Relaxed structures: amorphous Ge33Sb30Se37

A learned potential made each cell by melting and quenching, and DFT then relaxed it at 0 K.

A cell of the glass, with its volume free (Ge33Sb30Se37), relaxed in r2SCAN+rVV10:
100
Lattice="14.225 0 0 0 14.225 0 0 0 14.225" pbc="T T T"
Se 10.185 11.261 0.109
Sb 12.175 13.525 0.233
Sb 5.88 1.358 0.322
Ge 4.514 10.9 0.447
Se 11.181 7.919 0.478
Ge 1.578 9.655 0.605
Se 3.34 1.339 0.906
Ge 3.831 8.55 0.981
Se 2.42 11.925 1.092
Sb 0.064 5.465 1.17
Sb 9.847 4.354 1.426
Se 7.597 5.855 1.472
Se 6.11 12.332 1.521
Ge 11.773 6.166 2.016
Sb 0.1 2.643 2.158
Ge 4.473 4.787 2.437
Se 0.035 9.469 2.391
Ge 9.377 11.396 2.365
Sb 6.553 3.036 2.631
Sb 7.418 9.521 2.591
Se 8.747 13.778 2.646
Se 11.833 2.52 2.866
Ge 11.707 0.055 3.054
Sb 4.783 7.359 3.187
Ge 0.368 7.266 3.261
Se 11.342 10.98 3.703
Se 2.596 4.053 3.798
Sb 5.25 11.041 3.758
Se 5.496 1.011 3.964
Sb 12.159 7.294 4.433
Se 8.398 8.494 4.731
Se 2.222 0.133 4.76
Sb 9.745 0.143 4.977
Se 9.228 3.728 5.01
Sb 2.536 7.113 4.978
Sb 13.918 13.904 4.951
Sb 13.164 4.793 5.369
Ge 10.278 11.865 5.68
Se 6.62 12.08 5.662
Se 2.897 9.555 5.888
Ge 5.371 2.214 5.972
Ge 3.527 3.838 6.053
Se 6.476 5.861 6.141
Ge 8.303 10.436 6.077
Se 12.795 1.533 6.378
Ge 7.322 3.667 6.473
Ge 10.85 4.422 6.661
Sb 14.153 11.724 6.803
Ge 2.482 0.621 7.121
Se 13.74 8.532 7.147
Ge 4.285 5.878 7.249
Se 1.797 2.899 7.384
Se 9.906 6.521 7.421
Sb 0.433 6.066 7.535
Ge 11.704 12.253 7.649
Se 4.847 0.621 7.66
Ge 4.168 8.789 7.847
Se 7.998 9.426 8.229
Ge 11.752 0.503 8.292
Se 4.562 11.257 8.544
Se 7.949 3.019 8.695
Sb 10.571 3.005 8.948
Sb 1.367 13.102 8.891
Sb 7.819 13.626 9.037
Ge 11.32 6.784 9.301
Ge 12.688 8.824 9.256
Ge 6.797 11.186 9.365
Ge 4.745 4.693 9.491
Sb 10.861 10.725 9.629
Sb 13.122 4.89 9.723
Se 2.456 8.404 9.841
Se 6.28 6.433 10.137
Sb 13.609 0.51 10.212
Se 2.578 5.268 10.498
Ge 2.707 10.739 10.539
Ge 5.144 2.444 10.791
Ge 0.196 8.468 10.991
Ge 9.67 13.449 11.049
Se 2.758 1.845 11.182
Se 9.88 7.327 11.197
Ge 6.602 0.321 11.354
Sb 12.25 12.551 11.492
Se 9.816 1.582 11.589
Se 6.91 10.264 11.607
Ge 7.996 5.447 11.664
Se 4.447 13.248 11.65
Ge 14.022 6.192 11.993
Ge 1.611 3.866 12.204
Ge 4.632 10.842 12.189
Sb 0.565 10.572 12.517
Ge 11.625 6.57 12.798
Sb 4.529 7.306 12.932
Se 5.787 3.578 13.016
Sb 2.271 0.016 13.15
Se 10.915 4.312 13.291
Sb 8.216 12.88 13.252
Sb 7.353 7.365 13.583
Se 13.965 1.456 14.029
Sb 3.649 4.795 14.03
Sb 9.752 0.96 14.159

A cell of the glass, with its volume free (Ge33Sb30Se37), relaxed in r2SCAN+rVV10:
100
Lattice="14.0947 0 0 0 14.0947 0 0 0 14.0947" pbc="T T T"
Ge 13.833 11.608 0.025
Ge 4.779 3.387 0.058
Se 9.715 7.458 0.059
Se 7.04 11.344 0.168
Ge 10.224 1.077 0.961
Sb 4.224 9.478 1.145
Se 3.263 1.686 1.224
Se 7.572 4.829 1.173
Se 12.904 0.978 1.45
Se 12.8 6.558 1.442
Ge 4.757 13.684 1.407
Ge 12.139 8.902 1.524
Sb 10.197 5.509 1.737
Ge 9.529 9.225 1.778
Ge 12.357 12.722 1.906
Se 4.173 5.225 1.956
Se 9.882 12.804 2.004
Se 0.874 4.07 2.166
Se 0.372 9.797 2.303
Sb 7.148 2.062 2.378
Sb 2.224 7.878 2.511
Se 3.333 12.372 3.02
Se 9.619 2.297 3.087
Ge 6.342 5.476 3.074
Ge 3.09 3.295 3.215
Sb 0.594 0.612 3.519
Sb 5.316 10.717 3.503
Ge 13.973 6.036 3.622
Se 6.91 13.843 3.75
Se 6.828 7.614 3.891
Se 12.324 4.37 4.539
Sb 12.84 12.79 4.519
Ge 0.135 10.423 4.73
Se 6.327 3.905 4.85
Se 12.08 9.166 4.876
Sb 3.406 9.141 5.025
Ge 13.8 2.63 5.185
Se 2.56 5.513 5.237
Sb 9.065 13.841 5.207
Sb 8.47 11.019 5.619
Sb 4.523 1.169 6.027
Sb 2.136 13.675 5.96
Ge 5.602 7.719 6.116
Se 9.924 6.574 6.27
Ge 4.945 5.243 6.508
Ge 1.452 3.815 6.65
Ge 1.658 7.457 6.738
Se 12.384 1.592 6.761
Ge 6.093 11.521 6.853
Sb 9.094 4.233 7.13
Sb 3.313 11.225 7.098
Ge 12.02 9.284 7.254
Se 7.98 0.858 7.385
Sb 13.863 5.717 7.757
Sb 0.368 10.32 7.839
Ge 10.128 10.865 7.781
Ge 5.903 13.813 7.816
Sb 3.758 3.19 7.982
Sb 0.455 0.82 8.073
Ge 11.429 7 8.052
Se 11.144 13.005 8.14
Se 7.149 5.514 8.391
Se 3.463 7.484 8.437
Sb 6.436 9.49 8.598
Ge 13.411 12.614 8.864
Se 10.782 3.912 9.107
Ge 8.519 10.789 9.689
Se 2.753 0.345 9.912
Sb 9.607 0.986 10.115
Ge 10.281 6.084 10.205
Ge 0.499 6.538 10.163
Sb 3.131 5.682 10.441
Sb 0.212 9.23 10.454
Sb 5.341 13.78 10.505
Sb 4.929 10.833 10.584
Ge 6.306 5.061 10.709
Sb 13.561 2.552 10.752
Se 8.199 12.904 10.888
Se 5.775 2.612 10.958
Se 12.487 6.395 11.581
Se 8.77 9.289 11.59
Ge 2.599 9.852 11.554
Sb 13.446 12.784 11.579
Ge 7.979 2.347 11.938
Sb 1.374 0.727 12.119
Se 8.357 4.706 12.093
Sb 11.686 0.859 12.16
Ge 3.377 7.597 12.267
Ge 6.557 9.781 12.521
Se 2.712 3.858 12.714
Ge 12.998 4.311 12.737
Se 3.726 12.901 13.315
Se 12.6 9.657 13.371
Se 1.428 7.323 13.721
Sb 5.652 7.504 13.664
Ge 2.343 10.985 13.801
Se 7.562 0.991 13.946
Sb 9.678 11.173 13.896
Se 11.026 3.728 14.013
Ge 0.997 4.951 13.983

A cell of the glass, with its volume free (Ge33Sb30Se37), relaxed in r2SCAN+rVV10:
100
Lattice="14.2048 0 0 0 14.2048 0 0 0 14.2048" pbc="T T T"
Sb 11.611 1.281 0.035
Ge 4.597 1.585 0.369
Se 9.943 8.859 0.525
Ge 12.94 11.593 0.568
Se 11.975 5.432 0.754
Ge 10.495 3.46 1.194
Sb 6.673 7.382 1.213
Ge 4.826 11.685 1.337
Sb 1.145 2.924 1.635
Sb 5.636 3.678 1.652
Ge 4.068 7.828 1.718
Sb 7.585 11.564 1.805
Se 8.792 0.769 1.946
Ge 3.917 13.942 1.934
Ge 11.396 10.262 2.079
Ge 10.245 7 2.283
Se 12.521 0.035 2.447
Ge 13.677 4.851 2.368
Sb 1.121 11.008 2.436
Se 0.68 6.876 2.607
Ge 3.61 10.044 2.771
Se 7.499 9.183 2.934
Ge 7.141 2.045 3.188
Ge 2.903 6.176 3.161
Ge 1.879 13.485 3.219
Ge 0.235 1.149 3.417
Se 11.89 8.364 3.471
Se 10.019 11.619 3.452
Ge 10.601 3.08 3.65
Ge 5.534 0.236 3.747
Sb 3.642 3.644 3.772
Ge 10.466 0.5 3.864
Sb 7.018 5.976 4.225
Se 6.597 12.325 4.164
Se 12.501 4.451 4.448
Ge 8.355 3.674 4.602
Sb 0.317 10.059 4.993
Sb 4.462 9.349 5.219
Se 3.096 7.046 5.46
Ge 2.686 13.259 5.518
Sb 9.094 7.153 5.846
Sb 12.956 12.335 5.808
Se 4.55 0.557 5.898
Sb 13.688 2.111 5.938
Sb 4.994 5.034 6.046
Sb 8.673 13.895 6.117
Ge 2.512 10.887 6.246
Se 1.666 3.417 6.452
Sb 9.783 11.197 6.639
Sb 7.539 9.4 6.677
Sb 7.461 3.097 7.025
Ge 12.279 8.337 7.166
Sb 0.749 13.857 7.221
Se 11.003 4.258 7.26
Se 10.737 0.48 7.574
Se 14.052 6.416 7.574
Se 5.231 11.928 8.132
Sb 8.473 5.598 8.193
Sb 13.063 10.762 8.275
Ge 7.294 13.182 8.35
Ge 9.739 2.466 8.518
Sb 1.632 11.506 8.743
Ge 1.712 3.131 8.855
Ge 12.163 5.528 8.95
Se 3.107 1.215 9.164
Se 9.084 11.773 9.221
Se 6.312 6.836 9.255
Se 11.088 7.646 9.287
Se 3.063 4.956 9.519
Sb 7.965 9.078 9.511
Sb 1.403 6.986 9.621
Se 6.778 0.837 9.719
Se 13.808 2.561 9.714
Ge 5.811 10.543 9.984
Se 3.844 9.272 10.56
Ge 9.414 4.111 10.656
Se 6.938 3.66 10.989
Ge 13.303 10.64 11.042
Ge 12.703 4.374 11.088
Sb 12.969 13.354 11.289
Ge 3.047 0.576 11.507
Se 10.825 10.262 11.51
Ge 5.523 14.022 11.52
Ge 6.396 5.969 11.711
Se 0.102 6.138 11.671
Se 6.535 11.89 11.806
Se 9.841 2.035 12.184
Se 3.471 2.622 12.73
Se 8.858 5.98 12.685
Sb 11.662 8.142 12.85
Ge 4.289 9.258 12.909
Sb 10.869 12.503 13.102
Sb 0.971 13.772 13.121
Sb 14.163 2.256 13.322
Se 6.629 9.106 13.394
Se 6.527 0.573 13.571
Se 13.742 9.524 13.611
Se 3.355 11.315 13.64
Sb 8.293 3.554 13.671
Se 3.069 7.422 13.776

A cell of the glass, with its volume free (Ge33Sb30Se37), relaxed in r2SCAN+rVV10:
100
Lattice="14.2582 0 0 0 14.2582 0 0 0 14.2582" pbc="T T T"
Se 4.964 0.935 0.096
Se 7.57 8.127 0.182
Se 6.383 4.395 0.321
Ge 9.662 6.707 0.273
Se 13.497 10.017 0.264
Sb 1.028 1.895 0.36
Se 2.049 12.38 0.802
Se 2.543 3.892 1.176
Ge 2.97 0.239 1.342
Se 5.812 11.766 1.3
Sb 10.514 3.623 1.402
Se 11.632 13.344 1.506
Ge 3.37 9.221 1.933
Se 11.241 7.675 2.115
Ge 10.176 0.975 2.178
Se 7.9 0.252 2.28
Sb 0.958 7.92 2.268
Ge 12.452 9.822 2.301
Se 13.955 1.581 2.555
Se 4.99 7.542 2.634
Se 8.789 10.705 2.976
Sb 12.83 3.903 3.087
Ge 10.97 11.659 3.131
Ge 5.119 12.154 3.517
Se 8.533 6.059 3.61
Ge 3.827 0.054 3.664
Ge 7.456 2.176 3.718
Se 5.057 2.078 4.044
Sb 1.516 5.619 3.978
Se 13.993 9.384 4.032
Se 3.249 10.604 4.099
Ge 9.998 7.934 4.247
Ge 10.839 0.761 4.581
Ge 3.733 6.972 4.559
Ge 7.19 11.41 4.692
Se 11.7 12.851 5.064
Sb 1.562 13.733 5.116
Se 5.387 5.334 5.466
Ge 7.305 6.834 5.455
Sb 0.78 2.192 5.553
Sb 12.203 2.75 5.695
Se 8.758 0.906 5.889
Se 11.74 6.573 5.872
Ge 6.646 9.241 5.884
Sb 3.968 9.114 6.184
Sb 0.001 5.703 6.469
Ge 8.102 12.921 6.486
Se 11.322 10.272 6.646
Se 2.673 4.251 7.111
Se 0.991 7.898 7.272
Se 4.636 12.067 7.308
Se 8.209 5.809 7.429
Sb 4.902 1.55 7.462
Ge 2.565 13.351 7.563
Ge 11.405 8.103 7.697
Ge 9.499 11.335 7.739
Sb 4.718 5.516 8.115
Ge 6.305 13.605 8.13
Ge 1.315 2.455 8.234
Sb 7.508 9.664 8.389
Sb 1.238 11.209 8.353
Se 12.566 14.234 8.417
Ge 9.158 7.587 8.659
Se 6.112 3.425 8.791
Sb 13.587 8.719 9.141
Sb 9.115 2.208 9.334
Sb 3.041 0.823 9.543
Sb 12.177 4.921 9.588
Ge 13.706 12.604 9.76
Ge 9.994 12.243 9.964
Ge 10.861 0.297 10.119
Se 4.557 9.169 10.135
Se 2.102 6.256 10.151
Sb 14.025 2.925 10.42
Ge 2.927 10.963 10.466
Se 11.999 11.015 10.604
Ge 6.427 13.245 10.583
Ge 9.066 6.532 10.907
Se 6.672 6.322 11.084
Sb 7.146 1.488 11.345
Sb 10.122 4.055 11.394
Sb 8.008 11.234 11.389
Sb 12.909 6.996 11.458
Ge 3.088 7.951 11.517
Ge 1.522 4.525 11.728
Se 0.261 13.632 11.737
Se 3.692 3.452 11.773
Sb 4.059 13.011 11.829
Se 1.548 9.68 12.059
Sb 10.438 8.251 12.433
Sb 12.162 0.344 12.473
Se 9.046 0.828 13.007
Ge 6.192 6.494 13.412
Sb 11.336 11.947 13.416
Sb 12.6 3.616 13.59
Se 3.856 7.065 13.591
Sb 0.206 5.814 13.74
Sb 8.489 12.66 13.798
Ge 4.362 3.218 14.038
Ge 3.902 10.974 14.178

A cell of the glass, with its volume free (Ge33Sb30Se37), relaxed in r2SCAN+rVV10:
100
Lattice="14.1899 0 0 0 14.1899 0 0 0 14.1899" pbc="T T T"
Se 7.123 5.357 0.018
Sb 11.662 6.451 0.131
Sb 12.219 10.583 0.056
Ge 11.194 13.307 0.105
Ge 9.465 0.927 0.459
Se 0.096 4.294 0.632
Ge 4.329 6.481 0.645
Se 10.271 3.162 0.81
Se 3.854 3.882 0.937
Se 13.16 0.692 1.043
Se 3.402 10.879 1.014
Ge 6.565 12.974 0.981
Sb 2.373 13.292 1.069
Ge 1.764 2.442 1.317
Se 2.01 7.483 1.632
Ge 6.404 9.192 1.634
Ge 8.909 5.287 1.828
Se 8.794 8.969 1.908
Se 7.798 0.523 2.113
Ge 12.502 2.94 2.118
Ge 5.311 11.316 2.396
Se 4.102 0.285 2.481
Ge 0.51 5.81 2.518
Se 12.441 7.001 2.602
Se 5.552 7.279 2.812
Sb 13.553 9.557 2.883
Se 10.902 12.784 3.032
Se 0.764 12.295 3.262
Ge 13.038 13.821 3.252
Se 7.41 4.441 3.541
Se 1.283 2.52 3.765
Ge 3.282 7.805 3.906
Sb 10.97 10.344 3.98
Se 3.545 5.396 4.453
Ge 4.358 12.173 4.597
Sb 8.84 2.64 4.767
Ge 1.211 4.798 4.772
Sb 12.632 1.597 5.023
Se 0.178 8.354 5.055
Ge 2.181 13.566 5.06
Se 6.413 13.363 5.248
Se 7.988 9.786 5.331
Se 10.466 7.374 5.367
Sb 4.347 1.744 6.049
Sb 12.647 4.657 6.223
Se 10.753 0.22 6.264
Ge 12.408 8.389 6.532
Se 4.466 10.557 6.483
Ge 6.685 11.351 6.494
Sb 6.358 6.917 6.647
Ge 6.883 2.541 6.67
Ge 9.992 4.097 6.695
Sb 11.736 10.999 6.671
Se 1.034 12.183 6.809
Ge 8.983 6.317 7.047
Ge 9.36 9.59 7.428
Sb 14.018 2.474 7.537
Sb 1.843 7.698 7.665
Sb 3.525 3.91 7.836
Ge 6.146 4.562 7.885
Sb 13.365 6.592 8.325
Sb 4.59 0.098 8.411
Se 7.823 1.278 8.521
Sb 11.712 0.899 8.574
Ge 9.775 2.734 8.721
Se 7.782 11.251 8.65
Ge 2.288 12.932 8.666
Sb 5.521 8.365 9.067
Sb 9.767 6.922 9.499
Sb 13.093 10.403 9.588
Ge 1.43 9.484 9.688
Ge 3.816 2.19 9.898
Sb 3.29 6.516 9.854
Sb 9.879 12.743 9.853
Se 3.073 11.147 10.039
Se 0.672 14.075 10.135
Sb 0.363 4.063 10.157
Ge 6.974 4.606 10.213
Ge 7.274 7 10.525
Sb 9.61 4.308 10.86
Sb 12.289 8.07 11.144
Ge 13.486 12.466 11.272
Se 5.798 12.931 11.256
Ge 5.311 3.347 11.478
Se 12.553 4.481 11.576
Se 2.071 8.111 11.551
Sb 1.864 2.187 11.761
Ge 8.079 13.196 11.791
Se 11.653 13.955 11.832
Sb 10.347 10.054 12.08
Se 8.37 1.367 12.485
Sb 3.244 4.709 12.528
Ge 7.585 7.352 12.953
Se 0.238 11.595 13.282
Sb 4.802 13.996 13.415
Se 13.533 8.163 13.535
Se 5.854 8.925 13.492
Sb 6.109 2.344 13.819
Se 8.408 11.954 13.851
Ge 9.627 8.275 13.955

A cell of the glass, with its volume free (Ge33Sb30Se37), relaxed in r2SCAN+rVV10:
100
Lattice="14.16 0 0 0 14.16 0 0 0 14.16" pbc="T T T"
Ge 4.948 6.616 0.012
Se 9.041 13.013 0.149
Se 1.018 7.009 0.163
Sb 13.024 13.168 0.223
Se 9.959 8.216 0.327
Se 3.111 12.351 0.284
Ge 5.809 4.349 0.379
Ge 2.321 9.192 0.382
Sb 12.04 4.99 1.172
Se 5.968 10.033 1.199
Ge 12.809 10.713 1.17
Ge 6.981 13.597 1.248
Se 7.8 5.334 1.415
Se 0.863 1.843 1.51
Ge 9.816 3.283 1.735
Sb 4.151 2.923 1.992
Se 11.292 1.175 2.131
Ge 4.444 8.093 2.116
Ge 1.057 5.381 2.227
Ge 12.985 2.808 2.289
Ge 11.647 7.912 2.313
Se 0.807 10.055 2.264
Ge 2.01 12.237 2.38
Ge 0.203 13.855 2.373
Se 8.062 1.128 2.52
Ge 7.958 9.124 2.713
Se 11.2 10.42 2.841
Ge 5.874 11.86 2.806
Se 3.473 5.243 3.187
Ge 6.207 2.198 3.553
Se 6.324 7.45 3.783
Se 10.068 6.942 3.977
Se 0.656 7.002 4.055
Ge 3.733 12.14 4.176
Se 2.453 1.431 4.292
Sb 12.579 13.588 4.34
Se 3.594 9.756 4.394
Se 7.393 11.048 4.538
Se 13.261 3.525 4.593
Sb 9.703 3.717 4.617
Se 7.118 4.091 4.617
Se 5.906 0.476 5.225
Ge 1.998 5.267 5.402
Ge 5.989 9.178 5.607
Se 9.546 1.29 5.837
Sb 11.968 6.646 5.791
Sb 13.987 1.377 5.918
Sb 0.031 11.714 5.872
Ge 3.91 1.447 6.082
Ge 1.809 8.914 6.121
Ge 2.487 12.555 6.364
Se 3.554 7.001 6.599
Se 4.359 3.629 6.924
Se 8.121 8.16 6.87
Ge 11.587 1.27 7.177
Sb 11.408 9.076 7.211
Ge 7.448 4.517 7.739
Sb 10.175 5.263 7.683
Ge 5.241 10.612 7.677
Se 3.239 0.105 7.933
Se 2.83 10.675 7.893
Se 11.245 13.15 7.948
Ge 6.235 13.088 8.118
Sb 7.72 1.757 8.201
Sb 0.185 5.852 8.381
Ge 13.457 12.055 8.474
Sb 13.956 9.055 8.568
Se 8.464 11.554 8.565
Ge 7.788 9.217 8.93
Sb 2.919 6.455 9.141
Sb 11.327 3.084 9.168
Ge 10.943 7.361 9.239
Sb 0.123 2.83 9.34
Sb 3.284 3.459 9.331
Se 5.545 9.206 9.627
Ge 14.085 14.09 9.789
Sb 6.644 5.2 10.316
Sb 9.473 0.89 10.461
Sb 5.862 2.448 10.456
Se 5.726 13.166 10.524
Se 9.188 8.324 10.642
Sb 13.24 7.112 10.713
Ge 8.058 12.668 10.765
Se 1.9 13.645 11.191
Sb 11.313 11.195 11.318
Sb 9.267 4.861 11.567
Sb 12.044 14.08 11.654
Sb 0.205 2.629 12.288
Se 0.94 10.077 12.435
Sb 2.828 6.195 12.513
Sb 12.348 4.529 12.563
Sb 8.746 10.954 12.715
Se 2.842 3.655 12.762
Se 6.587 7.735 12.802
Sb 9.192 2.412 13.058
Ge 6.528 2.464 13.065
Sb 12.548 9.236 13.08
Ge 1.12 12.436 13.073
Ge 8.498 6.491 13.586
Se 5.373 0.559 14.014
